Relaxed structures: NaLi4NBr2

In NaLi4NBr2, every Na atom was replaced by K or Ag. Each began in the structure of NaLi4NBr2, and the atoms and the lattice relaxed within its symmetry.

NaLi4NBr2 (R-3m), relaxed in MS-B86bl (VASP):
{"group": "R-3m", "cell": {"a": 3.874, "c": 31.861}, "sites": [["Br", "6c", 0, 0, 0.2735], ["Li", "6c", 0, 0, 0.1717], ["Li", "6c", 0, 0, 0.4401], ["N", "3b", 0, 0, 0.5], ["Na", "3a", 0, 0, 0]]}

NaLi4NBr2 (R-3m), relaxed in PBE0-1/3 (our DFT code):
{"group": "R-3m", "cell": {"a": 3.802, "c": 31.364}, "sites": [["Br", "6c", 0, 0, 0.2734], ["Li", "6c", 0, 0, 0.1716], ["Li", "6c", 0, 0, 0.4401], ["N", "3b", 0, 0, 0.5], ["Na", "3a", 0, 0, 0]]}

NaLi4NBr2 (R-3m), relaxed in PBEsol+D3(BJ) (SIESTA):
{"group": "R-3m", "cell": {"a": 3.757, "c": 30.838}, "sites": [["Br", "6c", 0, 0, 0.2739], ["Li", "6c", 0, 0, 0.1728], ["Li", "6c", 0, 0, 0.4387], ["N", "3b", 0, 0, 0.5], ["Na", "3a", 0, 0, 0]]}

KLi4NBr2 (R-3m), relaxed in PBEsol (our DFT code):
{"group": "R-3m", "cell": {"a": 3.863, "c": 33.134}, "sites": [["Br", "6c", 0, 0, 0.2663], ["K", "3a", 0, 0, 0], ["Li", "6c", 0, 0, 0.1719], ["Li", "6c", 0, 0, 0.443], ["N", "3b", 0, 0, 0.5]]}

KLi4NBr2 (R-3m), relaxed in PBE0-1/3 (our DFT code):
{"group": "R-3m", "cell": {"a": 3.875, "c": 33.332}, "sites": [["Br", "6c", 0, 0, 0.266], ["K", "3a", 0, 0, 0], ["Li", "6c", 0, 0, 0.1711], ["Li", "6c", 0, 0, 0.4438], ["N", "3b", 0, 0, 0.5]]}

KLi4NBr2 (R-3m), relaxed in HSE06 (our DFT code):
{"group": "R-3m", "cell": {"a": 3.889, "c": 33.406}, "sites": [["Br", "6c", 0, 0, 0.266], ["K", "3a", 0, 0, 0], ["Li", "6c", 0, 0, 0.1712], ["Li", "6c", 0, 0, 0.4437], ["N", "3b", 0, 0, 0.5]]}

AgLi4NBr2 (R-3m), relaxed in PBEsol (our DFT code):
{"group": "R-3m", "cell": {"a": 3.761, "c": 31.046}, "sites": [["Ag", "3a", 0, 0, 0], ["Br", "6c", 0, 0, 0.275], ["Li", "6c", 0, 0, 0.1729], ["Li", "6c", 0, 0, 0.439], ["N", "3b", 0, 0, 0.5]]}

AgLi4NBr2 (R-3m), relaxed in PBE0-1/3 (our DFT code):
{"group": "R-3m", "cell": {"a": 3.776, "c": 31.461}, "sites": [["Ag", "3a", 0, 0, 0], ["Br", "6c", 0, 0, 0.2735], ["Li", "6c", 0, 0, 0.1716], ["Li", "6c", 0, 0, 0.4402], ["N", "3b", 0, 0, 0.5]]}

AgLi4NBr2 (R-3m), relaxed in HSE06 (our DFT code):
{"group": "R-3m", "cell": {"a": 3.787, "c": 31.517}, "sites": [["Ag", "3a", 0, 0, 0], ["Br", "6c", 0, 0, 0.2735], ["Li", "6c", 0, 0, 0.1718], ["Li", "6c", 0, 0, 0.4402], ["N", "3b", 0, 0, 0.5]]}

AgLi4NBr2 (R-3m), relaxed in PBEsol+D3(BJ) (SIESTA):
{"group": "R-3m", "cell": {"a": 3.721, "c": 30.791}, "sites": [["Ag", "3a", 0, 0, 0], ["Br", "6c", 0, 0, 0.2742], ["Li", "6c", 0, 0, 0.1732], ["Li", "6c", 0, 0, 0.4386], ["N", "3b", 0, 0, 0.5]]}

AgLi4NBr2 (R-3m), held on the lattice of NaLi4NBr2, relaxed in r2SCAN (our DFT code):
{"group": "R-3m", "cell": {"a": 3.821, "c": 31.362}, "sites": [["Ag", "3a", 0, 0, 0], ["Br", "6c", 0, 0, 0.2741], ["Li", "6c", 0, 0, 0.1723], ["Li", "6c", 0, 0, 0.4395], ["N", "3b", 0, 0, 0.5]]}

AgLi4NBr2 (R-3m), held on the lattice of NaLi4NBr2, relaxed in PBEsol (our DFT code):
{"group": "R-3m", "cell": {"a": 3.795, "c": 31.316}, "sites": [["Ag", "3a", 0, 0, 0], ["Br", "6c", 0, 0, 0.2755], ["Li", "6c", 0, 0, 0.1726], ["Li", "6c", 0, 0, 0.4392], ["N", "3b", 0, 0, 0.5]]}

AgLi4NBr2 (R-3m), held on the lattice of NaLi4NBr2, relaxed in MS-B86bl (VASP):
{"group": "R-3m", "cell": {"a": 3.875, "c": 31.923}, "sites": [["Ag", "3a", 0, 0, 0], ["Br", "6c", 0, 0, 0.2744], ["Li", "6c", 0, 0, 0.1695], ["Li", "6c", 0, 0, 0.4399], ["N", "3b", 0, 0, 0.5]]}

AgLi4NBr2 (R-3m), held on the lattice of NaLi4NBr2, relaxed in PBE0-1/3 (our DFT code):
{"group": "R-3m", "cell": {"a": 3.802, "c": 31.364}, "sites": [["Ag", "3a", 0, 0, 0], ["Br", "6c", 0, 0, 0.2736], ["Li", "6c", 0, 0, 0.1716], ["Li", "6c", 0, 0, 0.4401], ["N", "3b", 0, 0, 0.5]]}

AgLi4NBr2 (R-3m), held on the lattice of NaLi4NBr2, relaxed in HSE06 (our DFT code):
{"group": "R-3m", "cell": {"a": 3.814, "c": 31.455}, "sites": [["Ag", "3a", 0, 0, 0], ["Br", "6c", 0, 0, 0.2737], ["Li", "6c", 0, 0, 0.1717], ["Li", "6c", 0, 0, 0.44], ["N", "3b", 0, 0, 0.5]]}
